Relaxed structures from a DFT study of an O vacancy in a stack of amorphous HfO2 between TaN(001) electrodes with 4.8 more O per nm²

They can include metastable forms and reference structures, such as a clean host or a free molecule. Learned potentials proposed many of the starting structures, and made any amorphous part.

A periodic cell (Hf57N65O125Ta65), relaxed in r2SCAN:
312
Lattice="11.2093 0 0 0 11.2093 0 -0.2153 0.2225 28.7962" pbc="T T T"
Ta 10.757 0.137 0.023
Ta 3.648 1.133 0.044
Ta 7.11 6.271 0.036
N 5.822 1.321 0.052
Ta 7.871 1.906 0.081
Ta 1.053 2.762 0.121
Ta 5.512 3.577 0.072
Ta 9.71 4.278 0.143
Ta 1.948 9.752 0.074
N 4.135 10.155 0.113
N 8.355 10.791 0.106
N 3.269 3.23 0.176
N 0.591 4.881 0.23
N 5.033 5.723 0.159
N 9.265 6.59 0.238
N 2.327 7.623 0.249
N 6.833 8.354 0.197
N 11.023 9.22 0.176
N 2.852 5.418 1.547
N 0.205 7.042 2.028
N 6.206 10.384 2.031
Ta 1.605 0.524 2.068
N 3.694 1.262 2.141
Ta 10.264 2.363 2.09
Ta 7.621 3.917 2.059
N 4.561 7.978 2.098
N 8.961 8.761 2.098
N 10.574 0.116 2.341
Ta 5.887 1.338 2.32
N 8.105 1.756 2.279
Ta 3.188 3.461 2.308
N 5.421 3.566 2.307
N 7.052 6.07 2.251
N 2.046 9.521 2.261
Ta 4.079 10.24 2.261
Ta 8.311 10.783 2.27
N 1.163 2.758 2.389
N 9.805 4.485 2.438
Ta 0.854 4.997 2.357
Ta 4.842 5.736 2.382
Ta 9.211 6.643 2.381
Ta 2.424 7.331 2.358
Ta 6.797 8.307 2.356
Ta 11.127 9.179 2.375
N 1.622 0.629 4.282
Ta 3.757 0.895 4.262
N 10.104 2.195 4.306
N 7.527 3.992 4.332
Ta 0.328 7.093 4.299
Ta 4.555 7.78 4.331
Ta 7.266 6.254 4.428
Ta 8.772 8.633 4.4
Ta 1.844 9.691 4.448
Ta 6.346 10.605 4.354
N 8.573 10.858 4.42
Ta 7.921 1.79 4.451
N 3.184 3.08 4.522
Ta 5.278 3.698 4.509
Ta 2.87 5.341 4.519
N 4.13 9.986 4.529
Ta 10.72 0.12 4.609
N 5.762 1.551 4.59
Ta 1.036 2.694 4.623
N 0.664 4.918 4.582
N 9.47 6.528 4.578
N 2.428 7.57 4.614
N 6.605 8.415 4.638
N 10.894 9.14 4.611
Ta 9.731 4.375 4.677
N 5.091 5.788 4.7
N 3.557 0.951 6.493
N 6.276 10.595 6.541
Ta 1.421 0.68 6.588
N 7.93 1.784 6.622
Ta 10.129 2.414 6.616
Ta 7.779 3.997 6.59
N 0.296 7.025 6.648
N 4.479 7.931 6.601
N 8.832 8.757 6.644
N 2.019 9.754 6.603
Ta 8.42 10.781 6.604
Ta 3.412 3.113 6.731
N 5.603 3.692 6.675
Ta 0.646 4.753 6.728
N 2.807 5.341 6.742
N 7.185 6.19 6.662
Ta 9.338 6.771 6.747
Ta 5.655 1.504 6.807
Ta 2.371 7.608 6.845
Ta 11.071 9.249 6.812
N 10.483 0.216 6.908
N 1.149 2.754 6.919
Ta 6.585 8.373 6.866
Ta 4.186 10.108 6.855
N 9.798 4.606 7.031
Ta 4.997 5.776 6.987
N 1.591 0.526 8.735
N 10.172 2.336 8.736
N 8.4 10.827 8.729
Ta 3.798 0.95 8.826
Ta 8.085 2.112 8.766
N 7.65 4.109 8.789
N 0.691 5.053 8.845
Ta 6.328 10.336 8.8
N 3.111 3.044 8.863
Ta 5.273 3.635 8.908
Ta 7.217 6.165 8.902
N 9.321 6.785 8.882
Ta 4.604 7.815 8.935
Ta 1.971 9.548 8.881
N 5.988 1.449 8.976
Ta 2.878 5.209 9
Ta 0.365 7.244 8.967
N 2.517 7.354 9.001
N 10.888 9.21 9.037
N 6.896 8.293 9.071
N 4.123 9.953 9.071
Ta 10.394 11.166 9.111
Ta 9.914 4.462 9.343
N 5.027 5.725 9.295
Ta 0.959 2.407 9.468
Ta 8.815 8.729 9.742
O -0.071 0.917 10.651
O 7.996 2.203 10.776
O 11.038 3.509 10.824
O 6.222 10.527 10.796
O 4.063 0.793 10.923
O 5.169 3.443 10.886
O 2.69 4.949 10.939
O 7.194 5.866 10.893
O 2.192 9.597 10.948
O 0.666 7.128 11.006
O 9.4 10.276 10.952
O 9.752 5.399 11.072
O 4.682 7.854 11.069
O 1.92 2.203 11.164
Hf 6.072 1.327 11.279
O 8.499 8.063 11.495
Hf 5.297 5.925 11.566
Hf 4.23 9.903 11.551
Hf 0.696 5.211 11.932
Hf 3.454 3.065 12.263
Hf 0.827 0.914 12.478
Hf 8.627 6.22 12.533
Hf 1.323 8.484 12.504
Hf 8.812 2.556 12.621
O 0.225 10.209 12.733
O 7.521 1.046 12.87
Hf 9.356 9.586 12.852
O 5.21 2.246 13.023
O 7.862 4.287 13.012
O 4.366 4.868 13.044
O 6.513 6.635 13.095
O 5.245 10.747 13.075
O 1.868 4.038 13.226
O 10.371 7.881 13.197
O 1.632 6.555 13.34
O 3.156 9.138 13.256
O 2.573 1.33 13.41
O 10.565 1.898 13.364
O 10.514 5.32 13.483
O 7.711 8.99 14.142
Hf 5.948 0.872 14.243
Hf 3.001 5.219 14.548
O 9.478 10.805 14.493
O 4.255 6.997 14.667
O 8.538 2.612 14.751
O 8.49 6.248 14.811
Hf 6.3 7.593 14.82
O 1.2 8.54 14.842
Hf 11.072 6.723 14.866
Hf 7.433 4.326 15.047
O 0.658 0.477 15.199
O 3.352 3.221 15.168
Hf 3.286 8.611 15.329
Hf 2.53 1.238 15.436
Hf 10.005 1.449 15.534
O 4.455 0.697 15.628
O 5.184 9.262 15.706
O 7.078 0.199 15.8
O 1.596 6.092 15.84
O 10.02 8.34 15.869
O 6.149 3.082 15.987
Hf 8.344 9.807 15.958
O 6.309 5.914 16.073
Hf 0.345 9.827 16.115
O -0.091 2.891 16.356
O 2.493 10.346 16.479
O 7.362 8.113 16.644
O 3.756 5.165 16.775
O 10.527 5.771 16.814
O 8.389 4.363 16.88
Hf 8.619 6.515 16.908
O 9.896 10.859 16.896
Hf 4.311 3.24 17.001
Hf 5.496 10.793 17.103
O 3.441 7.683 17.224
O 2.661 2.03 17.293
O 9.042 1.866 17.563
Hf 10.337 3.923 17.807
Hf 2.105 6.207 17.818
O 5.414 1.596 17.872
Hf 5.246 6.419 17.855
O 0.782 9.004 17.897
Hf 7.232 2.772 18.048
O 7.23 10.217 17.951
O 0.782 0.637 18.222
O 5.737 4.302 18.427
O 9.411 7.691 18.377
O 1.236 4.358 18.524
O 7.336 6.33 18.647
Hf 2.264 10.377 18.724
Hf 10.086 0.445 18.832
O 4.43 10.629 18.828
Hf 1.614 2.35 19.068
O 5.588 8.111 19.086
Hf 7.633 8.554 19.113
O 3.646 3.11 19.245
O 3.732 5.948 19.168
O 8.554 3.716 19.323
O 0.983 6.846 19.462
Hf 10.864 8.446 19.574
O 9.306 9.884 19.571
O 6.805 1.656 19.791
Hf 4.689 1.357 19.853
O 2.671 0.833 20.018
O 2.857 9.049 20.142
O 0.65 10.194 20.103
O 10.338 5.017 20.215
O 9.196 1.245 20.437
Hf 4.541 4.525 20.377
Hf 8.21 5.438 20.39
O 8.482 7.399 20.761
Hf 4.797 9.106 20.772
Hf 10.074 2.97 20.95
Hf 1.123 5.421 20.964
O 7.012 9.477 20.977
O 1.019 3.164 21.163
O 6.359 4.952 21.231
Hf 7.487 0.39 21.269
O 5.315 11.307 21.365
O 4.896 2.761 21.499
O 3.081 5 21.647
O 10.909 8.454 21.712
O 4.768 7.429 21.79
Hf 1.663 9.578 21.861
O 8.605 4.199 22.089
O 1.908 7.199 22.069
Hf 8.642 8.633 22.375
O 3.585 9.937 22.39
O 8.939 10.653 22.406
O 0.889 11.29 22.626
O 7.23 1.701 22.704
O 10.409 1.965 22.666
O 0.123 5.335 22.677
Hf 6.331 3.527 22.832
Hf 3.714 6.424 23.116
O 9.392 6.91 23.17
Hf 4.445 0.292 23.325
Hf 1.082 2.365 23.285
Hf 0.335 7.35 23.46
Hf 10.377 11.149 23.717
Hf 9.458 4.901 23.821
O 2.844 1.402 23.923
O 4.827 4.738 23.851
O 7.438 8.422 24.006
O 1.498 9.008 23.984
O 6.238 10.845 24.01
O 10.066 9.095 24.192
O 5.304 2.15 24.328
O 2.128 3.813 24.324
O 7.587 3.495 24.542
O 4.562 7.953 24.512
O 10.774 3.571 24.645
O 2.162 6.606 24.584
O 9.062 1.028 24.805
O 0.504 1.153 24.974
Hf 7.118 1.344 25.043
O 8.122 5.843 24.989
O 3.759 10.433 25.013
O 10.726 6.26 25.055
Hf 8.99 7.666 25.309
Hf 6.077 9.274 25.293
Hf 3.933 3.427 25.358
Hf 2.858 8.426 25.484
Hf 0.993 4.893 25.691
Hf 2.258 0.401 25.777
Hf 10.076 2.269 26.297
Hf 7.4 4.515 26.397
O 7.865 8.962 26.513
O 6.363 11.18 26.508
O 2.886 4.73 26.576
O 3.406 1.725 26.668
O 7.837 2.262 26.781
O 5.41 3.81 26.757
O 9.426 4.349 26.835
O 1.914 9.849 26.783
O 10.336 0.355 26.949
O 0.662 3.201 26.899
O 6.82 6.416 26.963
O 10.054 7.999 27.047
O 1.047 6.511 27.079
O 3.529 7.257 27.061
O 5.105 9.121 27.079
Ta 2.641 5.846 28.266
Ta 6.02 10.586 28.344
Ta 8.713 8.921 28.359
N 1.381 0.918 28.541
N 9.837 2.396 28.648
N 7.364 4.328 28.628
Ta -0.022 7.28 28.593
Ta 4.373 8.12 28.684

A periodic cell (Hf57N65O125Ta65), relaxed in r2SCAN:
312
Lattice="11.2093 0 0 0 11.2093 0 -0.2153 0.2225 28.7962" pbc="T T T"
Ta 10.755 0.138 0.019
Ta 3.641 1.13 0.05
Ta 7.108 6.268 0.035
N 5.819 1.32 0.058
Ta 7.869 1.906 0.08
Ta 1.047 2.762 0.12
Ta 5.509 3.581 0.077
Ta 9.709 4.271 0.139
Ta 1.947 9.751 0.076
N 4.133 10.155 0.117
N 8.347 10.79 0.104
N 3.263 3.228 0.179
N 0.585 4.877 0.226
N 5.027 5.722 0.163
N 9.259 6.582 0.233
N 2.324 7.622 0.248
N 6.823 8.353 0.197
N 11.018 9.222 0.173
N 2.843 5.417 1.55
N 0.196 7.043 2.018
N 6.198 10.385 2.036
Ta 1.601 0.516 2.075
N 3.692 1.26 2.145
Ta 10.261 2.356 2.087
Ta 7.605 3.915 2.059
N 4.555 7.978 2.102
N 8.958 8.756 2.089
N 10.572 0.107 2.339
Ta 5.887 1.337 2.325
N 8.103 1.752 2.277
Ta 3.179 3.46 2.31
N 5.41 3.565 2.311
N 7.045 6.072 2.253
N 2.04 9.516 2.272
Ta 4.071 10.237 2.265
Ta 8.304 10.776 2.266
N 1.156 2.754 2.393
N 9.792 4.478 2.434
Ta 0.841 4.997 2.356
Ta 4.835 5.736 2.386
Ta 9.203 6.638 2.378
Ta 2.416 7.334 2.358
Ta 6.79 8.309 2.356
Ta 11.125 9.175 2.365
N 1.608 0.619 4.293
Ta 3.747 0.891 4.268
N 10.104 2.199 4.305
N 7.518 3.988 4.332
Ta 0.341 7.066 4.287
Ta 4.543 7.776 4.339
Ta 7.919 1.786 4.45
Ta 7.267 6.247 4.434
Ta 8.762 8.619 4.394
Ta 6.34 10.606 4.36
N 8.565 10.847 4.413
N 3.178 3.078 4.525
Ta 5.267 3.696 4.511
Ta 2.867 5.34 4.523
Ta 1.843 9.688 4.463
N 4.128 9.984 4.537
Ta 10.702 0.112 4.619
N 5.754 1.551 4.593
Ta 1.034 2.683 4.634
N 0.66 4.899 4.583
N 9.476 6.527 4.566
N 2.425 7.569 4.626
N 6.594 8.411 4.634
N 10.893 9.117 4.573
Ta 9.719 4.38 4.679
N 5.088 5.786 4.7
N 3.549 0.948 6.499
N 6.287 10.592 6.546
Ta 1.412 0.678 6.601
N 7.922 1.786 6.621
Ta 10.124 2.416 6.616
Ta 7.771 3.999 6.589
N 0.277 7.035 6.64
N 4.471 7.929 6.6
N 8.823 8.748 6.634
N 2.01 9.753 6.619
Ta 8.447 10.792 6.602
Ta 3.403 3.11 6.736
N 5.595 3.686 6.676
Ta 0.64 4.751 6.724
N 2.797 5.337 6.743
N 7.174 6.187 6.664
Ta 9.332 6.755 6.732
Ta 11.043 9.275 6.747
Ta 5.651 1.495 6.808
N 10.486 0.234 6.931
N 1.141 2.753 6.933
Ta 2.351 7.601 6.866
Ta 6.581 8.374 6.864
Ta 4.186 10.106 6.854
N 9.793 4.603 7.04
Ta 4.991 5.779 6.987
N 1.584 0.515 8.744
N 10.17 2.337 8.739
N 8.401 10.828 8.725
Ta 3.796 0.948 8.83
Ta 8.086 2.11 8.764
N 7.644 4.106 8.787
N 0.686 5.072 8.84
Ta 6.327 10.335 8.8
N 3.105 3.039 8.869
Ta 5.265 3.63 8.907
Ta 7.215 6.164 8.899
N 9.319 6.792 8.87
Ta 4.606 7.812 8.938
Ta 1.993 9.533 8.886
N 5.987 1.448 8.976
Ta 2.875 5.213 8.999
Ta 0.389 7.241 8.964
N 2.536 7.348 9.033
N 10.906 9.215 8.982
N 6.894 8.291 9.07
N 4.133 9.952 9.08
Ta 10.394 11.167 9.137
Ta 9.915 4.467 9.34
N 5.028 5.72 9.294
Ta 0.962 2.401 9.468
Ta 8.818 8.72 9.718
O -0.081 0.929 10.665
O 7.997 2.21 10.774
O 11.05 3.52 10.815
O 6.233 10.532 10.797
O 4.065 0.791 10.925
O 5.169 3.445 10.887
O 2.684 4.942 10.941
O 7.197 5.869 10.891
O 2.199 9.594 10.95
O 9.438 10.268 10.928
O 0.667 7.134 11.006
O 9.753 5.403 11.07
O 4.69 7.852 11.07
O 1.919 2.196 11.169
Hf 6.072 1.332 11.275
O 8.506 8.07 11.481
Hf 5.301 5.922 11.564
Hf 4.239 9.901 11.552
Hf 0.697 5.215 11.933
Hf 3.453 3.068 12.262
Hf 0.831 0.919 12.492
Hf 8.627 6.228 12.53
Hf 1.331 8.487 12.506
Hf 8.807 2.565 12.619
O 0.231 10.212 12.729
Hf 9.363 9.588 12.838
O 7.52 1.052 12.864
O 5.208 2.245 13.021
O 7.859 4.295 13.01
O 4.367 4.87 13.045
O 6.513 6.64 13.092
O 5.252 10.74 13.077
O 1.868 4.04 13.229
O 10.371 7.886 13.196
O 1.634 6.558 13.342
O 3.161 9.139 13.258
O 2.579 1.336 13.413
O 10.564 1.912 13.363
O 10.512 5.327 13.483
O 7.717 8.988 14.133
Hf 5.949 0.87 14.239
O 9.471 10.814 14.471
Hf 3.003 5.222 14.55
O 8.533 2.617 14.746
O 4.259 6.999 14.667
O 8.483 6.255 14.808
Hf 6.305 7.594 14.819
O 1.206 8.545 14.842
Hf 11.077 6.727 14.866
Hf 7.43 4.332 15.046
O 0.661 0.476 15.183
O 3.348 3.224 15.176
Hf 3.292 8.613 15.332
Hf 2.532 1.239 15.44
Hf 10.005 1.451 15.517
O 4.458 0.701 15.627
O 5.19 9.265 15.707
O 7.082 0.203 15.794
O 1.6 6.098 15.842
O 10.027 8.349 15.866
Hf 8.35 9.811 15.944
O 6.146 3.093 15.993
O 6.31 5.921 16.077
Hf 0.353 9.829 16.118
O -0.09 2.889 16.348
O 2.494 10.351 16.478
O 7.371 8.121 16.642
O 3.758 5.169 16.777
O 10.529 5.772 16.803
O 8.391 4.368 16.875
Hf 8.622 6.518 16.907
O 9.9 10.871 16.875
Hf 4.307 3.244 17.006
Hf 5.503 10.798 17.103
O 3.444 7.688 17.226
O 2.658 2.026 17.298
O 9.036 1.874 17.554
Hf 10.341 3.923 17.798
Hf 2.108 6.211 17.822
O 5.416 1.603 17.873
Hf 5.249 6.422 17.859
O 0.788 9.005 17.898
O 7.239 10.227 17.948
Hf 7.229 2.783 18.047
O 0.775 0.633 18.236
O 5.737 4.309 18.433
O 9.419 7.688 18.375
O 1.234 4.357 18.515
O 7.34 6.334 18.646
Hf 2.271 10.374 18.732
Hf 10.069 0.464 18.811
O 4.435 10.635 18.826
Hf 1.613 2.35 19.071
O 5.597 8.116 19.084
Hf 7.642 8.559 19.105
O 3.645 3.115 19.246
O 3.733 5.953 19.171
O 8.559 3.724 19.32
O 0.988 6.848 19.465
Hf 10.867 8.45 19.579
O 9.319 9.893 19.554
O 6.806 1.662 19.792
Hf 4.691 1.359 19.852
O 2.674 0.835 20.02
O 2.879 9.043 20.141
O 0.678 10.174 20.117
O 10.34 5.024 20.224
O 9.198 1.25 20.434
Hf 4.541 4.529 20.38
Hf 8.214 5.443 20.391
O 8.488 7.406 20.756
Hf 4.811 9.103 20.776
Hf 10.076 2.974 20.949
Hf 1.124 5.426 20.969
O 7.022 9.482 20.971
O 1.021 3.168 21.16
O 6.362 4.952 21.231
Hf 7.491 0.395 21.267
O 5.319 11.308 21.364
O 4.896 2.763 21.5
O 3.081 5.005 21.65
O 10.905 8.45 21.717
O 4.778 7.425 21.792
Hf 1.678 9.563 21.865
O 8.608 4.198 22.089
O 1.911 7.212 22.075
Hf 8.643 8.633 22.376
O 3.597 9.93 22.395
O 8.943 10.653 22.401
O 0.894 11.279 22.63
O 7.23 1.702 22.705
O 10.415 1.962 22.66
O 0.128 5.34 22.683
Hf 6.332 3.528 22.832
Hf 3.72 6.426 23.123
O 9.388 6.907 23.17
Hf 4.452 0.293 23.323
Hf 1.086 2.36 23.284
Hf 0.332 7.353 23.466
Hf 10.382 11.146 23.713
Hf 9.457 4.902 23.824
O 2.848 1.396 23.919
O 4.829 4.738 23.854
O 7.434 8.423 24.004
O 1.499 9.007 23.997
O 6.243 10.845 24.01
O 10.064 9.093 24.192
O 5.305 2.149 24.33
O 2.13 3.808 24.323
O 7.588 3.495 24.541
O 4.561 7.947 24.514
O 10.775 3.571 24.642
O 2.162 6.602 24.586
O 9.065 1.027 24.801
O 0.506 1.153 24.973
Hf 7.122 1.343 25.04
O 8.118 5.842 24.99
O 3.768 10.429 25.013
O 10.722 6.26 25.057
Hf 8.983 7.666 25.309
Hf 6.073 9.275 25.294
Hf 3.933 3.424 25.362
Hf 2.859 8.424 25.489
Hf 0.995 4.892 25.687
Hf 2.262 0.396 25.77
Hf 10.077 2.268 26.295
Hf 7.395 4.513 26.396
O 7.856 8.959 26.512
O 6.358 11.18 26.509
O 2.883 4.725 26.577
O 3.401 1.721 26.67
O 7.833 2.26 26.78
O 5.408 3.81 26.759
O 9.423 4.347 26.833
O 1.918 9.851 26.785
O 10.335 0.353 26.947
O 0.661 3.201 26.898
O 6.811 6.413 26.963
O 10.047 7.998 27.047
O 1.044 6.509 27.078
O 3.527 7.25 27.063
O 5.095 9.118 27.078
Ta 2.635 5.842 28.268
Ta 6.016 10.587 28.343
Ta 8.706 8.918 28.361
N 1.376 0.918 28.55
N 9.834 2.393 28.642
N 7.363 4.326 28.627
Ta -0.027 7.277 28.593
Ta 4.366 8.117 28.684

A periodic cell (Hf57N65O125Ta65), relaxed in HSE06:
312
Lattice="11.2093 0 0 0 11.2093 0 -0.2153 0.2225 28.7962" pbc="T T T"
Ta 10.753 0.163 0.03
Ta 7.092 6.241 0.05
Ta 3.626 1.126 0.086
N 5.823 1.33 0.095
Ta 7.872 1.915 0.111
Ta 1.039 2.742 0.139
Ta 5.52 3.595 0.115
Ta 1.96 9.751 0.099
N 4.137 10.158 0.142
N 8.341 10.795 0.127
N 3.269 3.202 0.204
Ta 9.733 4.258 0.162
N 0.574 4.854 0.248
N 5.022 5.713 0.173
N 9.24 6.548 0.242
N 6.826 8.332 0.219
N 11.047 9.246 0.172
N 2.327 7.624 0.266
N 2.843 5.406 1.555
N 0.182 7.031 2.023
Ta 1.629 0.491 2.097
Ta 10.267 2.348 2.104
Ta 7.541 3.899 2.084
N 4.558 7.967 2.136
N 8.971 8.737 2.05
N 6.185 10.388 2.071
N 3.72 1.238 2.17
N 10.591 0.088 2.336
N 8.109 1.742 2.281
Ta 3.173 3.452 2.307
N 5.382 3.544 2.34
N 7.033 6.103 2.283
N 2.009 9.493 2.302
Ta 4.034 10.218 2.291
Ta 8.317 10.749 2.251
Ta 5.913 1.315 2.357
N 1.157 2.743 2.395
N 9.751 4.465 2.423
Ta 0.835 4.993 2.362
Ta 4.832 5.733 2.407
Ta 9.186 6.628 2.394
Ta 2.404 7.32 2.364
Ta 6.813 8.359 2.357
Ta 11.116 9.141 2.361
N 1.582 0.6 4.319
Ta 3.719 0.863 4.283
N 10.107 2.204 4.325
N 7.492 3.967 4.343
Ta 0.344 7.041 4.278
Ta 4.512 7.747 4.346
Ta 7.894 1.779 4.437
Ta 8.763 8.617 4.367
Ta 6.338 10.595 4.386
N 8.555 10.849 4.403
N 3.179 3.065 4.506
Ta 5.244 3.704 4.534
Ta 2.862 5.33 4.533
Ta 7.299 6.189 4.474
N 10.909 9.103 4.532
Ta 1.851 9.685 4.5
N 4.134 9.96 4.543
Ta 10.68 0.102 4.627
N 5.725 1.544 4.583
Ta 1.06 2.667 4.636
N 0.647 4.877 4.583
N 9.487 6.543 4.564
N 2.408 7.563 4.614
N 6.591 8.358 4.603
Ta 9.7 4.39 4.675
N 5.087 5.782 4.695
N 3.542 0.931 6.493
Ta 1.405 0.687 6.61
N 7.932 1.773 6.613
Ta 10.12 2.433 6.595
Ta 7.748 3.986 6.588
N 0.264 7.038 6.633
N 4.452 7.935 6.595
N 8.811 8.726 6.608
N 1.993 9.755 6.64
N 6.319 10.584 6.56
Ta 8.49 10.783 6.592
Ta 3.388 3.078 6.708
N 5.566 3.674 6.692
Ta 0.623 4.737 6.717
N 2.787 5.316 6.744
N 7.173 6.177 6.671
Ta 9.344 6.743 6.721
Ta 11.003 9.294 6.685
Ta 5.654 1.475 6.777
Ta 6.567 8.364 6.846
Ta 4.203 10.111 6.81
N 10.496 0.254 6.919
N 1.126 2.752 6.944
Ta 2.335 7.594 6.853
N 9.771 4.604 7.029
Ta 4.983 5.791 6.983
N 1.589 0.508 8.728
N 10.154 2.319 8.721
N 8.411 10.803 8.707
Ta 3.801 0.951 8.794
Ta 8.078 2.113 8.75
N 3.119 3.045 8.839
N 7.627 4.1 8.781
N 0.683 5.09 8.802
N 9.304 6.793 8.847
Ta 6.328 10.3 8.775
N 5.984 1.442 8.943
Ta 5.254 3.632 8.9
Ta 7.206 6.157 8.886
Ta 0.388 7.227 8.95
Ta 4.605 7.801 8.914
N 10.92 9.2 8.929
Ta 1.997 9.499 8.86
Ta 2.88 5.218 8.975
N 2.534 7.338 9.021
N 4.127 9.945 9.021
N 6.877 8.261 9.056
Ta 10.404 11.149 9.106
Ta 9.906 4.449 9.307
N 5.031 5.717 9.28
Ta 0.951 2.402 9.427
Ta 8.813 8.719 9.676
O 11.127 0.936 10.619
O 7.984 2.195 10.753
O 11.077 3.532 10.764
O 6.22 10.526 10.764
O 4.054 0.766 10.887
O 5.165 3.414 10.861
O 2.663 4.928 10.909
O 7.195 5.872 10.874
O 2.199 9.572 10.919
O 9.47 10.249 10.884
O 9.735 5.368 11.049
O 0.653 7.13 10.984
O 4.684 7.857 11.04
O 1.916 2.193 11.13
Hf 6.047 1.323 11.242
O 8.529 8.073 11.448
Hf 4.228 9.894 11.518
Hf 5.305 5.949 11.551
Hf 0.688 5.218 11.91
Hf 3.434 3.081 12.225
Hf 0.818 0.941 12.452
Hf 8.62 6.226 12.502
Hf 1.329 8.493 12.49
Hf 8.765 2.572 12.607
O 0.24 10.23 12.699
O 7.481 1.068 12.844
Hf 9.374 9.59 12.806
O 5.167 2.222 12.994
O 7.84 4.308 13.007
O 4.354 4.879 13.009
O 5.239 10.721 13.043
O 6.51 6.664 13.066
O 1.866 4.055 13.211
O 10.392 7.914 13.187
O 3.154 9.133 13.235
O 10.533 1.914 13.323
O 1.624 6.565 13.327
O 2.546 1.363 13.4
O 10.5 5.36 13.456
O 7.73 8.987 14.113
Hf 5.916 0.847 14.206
O 9.46 10.826 14.434
Hf 3.002 5.23 14.531
O 8.519 2.628 14.727
O 4.263 7.003 14.652
O 8.456 6.266 14.796
Hf 11.089 6.745 14.85
Hf 6.318 7.601 14.807
O 1.212 8.558 14.837
Hf 7.433 4.348 15.05
O 0.655 0.487 15.175
O 3.337 3.24 15.185
Hf 3.297 8.613 15.319
Hf 2.523 1.259 15.428
Hf 9.997 1.453 15.474
O 4.449 0.712 15.619
O 5.192 9.267 15.698
O 7.065 0.195 15.759
O 1.613 6.115 15.83
O 10.037 8.365 15.86
Hf 8.357 9.821 15.914
O 6.148 3.133 16.019
O 6.312 5.943 16.081
Hf 0.367 9.841 16.12
O -0.104 2.886 16.317
O 2.488 10.356 16.469
O 7.387 8.137 16.625
O 3.765 5.177 16.781
O 10.522 5.776 16.761
O 9.903 10.898 16.839
O 8.393 4.387 16.872
Hf 8.626 6.536 16.904
Hf 4.301 3.252 17.014
Hf 5.512 10.811 17.091
O 3.459 7.689 17.216
O 2.653 2.023 17.297
O 9.02 1.897 17.534
Hf 10.348 3.924 17.762
Hf 2.127 6.208 17.815
O 5.425 1.618 17.87
Hf 5.255 6.438 17.861
O 0.795 9.019 17.902
O 7.25 10.237 17.927
Hf 7.223 2.816 18.054
O 0.763 0.627 18.271
O 5.735 4.324 18.45
O 9.43 7.678 18.387
O 1.223 4.355 18.476
O 7.347 6.351 18.644
Hf 2.28 10.374 18.748
Hf 10.041 0.505 18.776
O 4.44 10.659 18.811
Hf 1.614 2.357 19.069
O 5.618 8.131 19.091
Hf 7.661 8.576 19.103
O 3.646 3.121 19.242
O 3.743 5.96 19.17
O 8.57 3.748 19.318
O 1.004 6.844 19.463
O 9.353 9.908 19.516
Hf 10.885 8.457 19.581
O 6.804 1.676 19.794
Hf 4.694 1.362 19.851
O 2.68 0.847 20.013
O 0.731 10.133 20.144
O 2.925 9.055 20.153
O 10.342 5.043 20.26
O 9.199 1.263 20.431
Hf 4.548 4.533 20.383
Hf 8.219 5.455 20.402
O 8.471 7.421 20.77
Hf 4.837 9.101 20.793
Hf 10.084 2.992 20.948
Hf 1.125 5.443 20.988
O 7.044 9.512 20.96
O 1.022 3.192 21.155
O 6.366 4.95 21.246
Hf 7.494 0.416 21.276
O 5.326 11.319 21.373
O 4.892 2.776 21.501
O 3.09 5.032 21.654
O 10.902 8.441 21.724
O 4.8 7.433 21.818
Hf 1.706 9.547 21.884
O 8.62 4.21 22.101
O 1.917 7.232 22.093
Hf 8.656 8.64 22.393
O 3.62 9.93 22.411
O 8.939 10.66 22.406
O 0.888 11.257 22.647
O 7.214 1.708 22.726
O 10.435 1.972 22.659
O 0.145 5.357 22.709
Hf 6.316 3.529 22.852
Hf 3.733 6.435 23.142
O 9.391 6.915 23.192
Hf 4.466 0.288 23.344
Hf 1.096 2.36 23.308
Hf 0.339 7.364 23.485
Hf 10.379 11.163 23.71
Hf 9.47 4.92 23.836
O 2.843 1.37 23.914
O 4.824 4.74 23.877
O 7.453 8.437 24.031
O 1.514 9.002 24.021
O 6.249 10.851 24.057
O 10.072 9.103 24.195
O 5.296 2.151 24.356
O 2.14 3.787 24.369
O 4.573 7.947 24.546
O 7.571 3.503 24.562
O 2.176 6.603 24.602
O 10.779 3.584 24.659
O 9.066 1.045 24.818
O 0.508 1.159 24.976
O 8.147 5.844 25.034
O 3.773 10.429 25.031
Hf 7.122 1.35 25.067
O 10.736 6.271 25.071
Hf 8.996 7.678 25.329
Hf 6.095 9.274 25.339
Hf 3.946 3.437 25.411
Hf 2.873 8.428 25.512
Hf 1 4.899 25.714
Hf 2.268 0.393 25.768
Hf 10.083 2.28 26.307
Hf 7.41 4.505 26.423
O 2.885 4.739 26.612
O 7.865 8.934 26.551
O 6.368 11.168 26.553
O 3.391 1.712 26.691
O 7.835 2.267 26.802
O 5.42 3.814 26.792
O 1.931 9.866 26.806
O 0.666 3.196 26.916
O 9.435 4.339 26.862
O 10.342 0.37 26.968
O 6.8 6.395 26.995
O 1.04 6.493 27.117
O 3.527 7.264 27.093
O 10.055 7.993 27.072
O 5.105 9.119 27.116
Ta 2.639 5.866 28.289
Ta 8.758 8.879 28.409
Ta 6.015 10.563 28.374
N 1.369 0.905 28.599
Ta -0.04 7.283 28.634
N 9.834 2.402 28.664
N 7.385 4.324 28.659
Ta 4.367 8.113 28.725
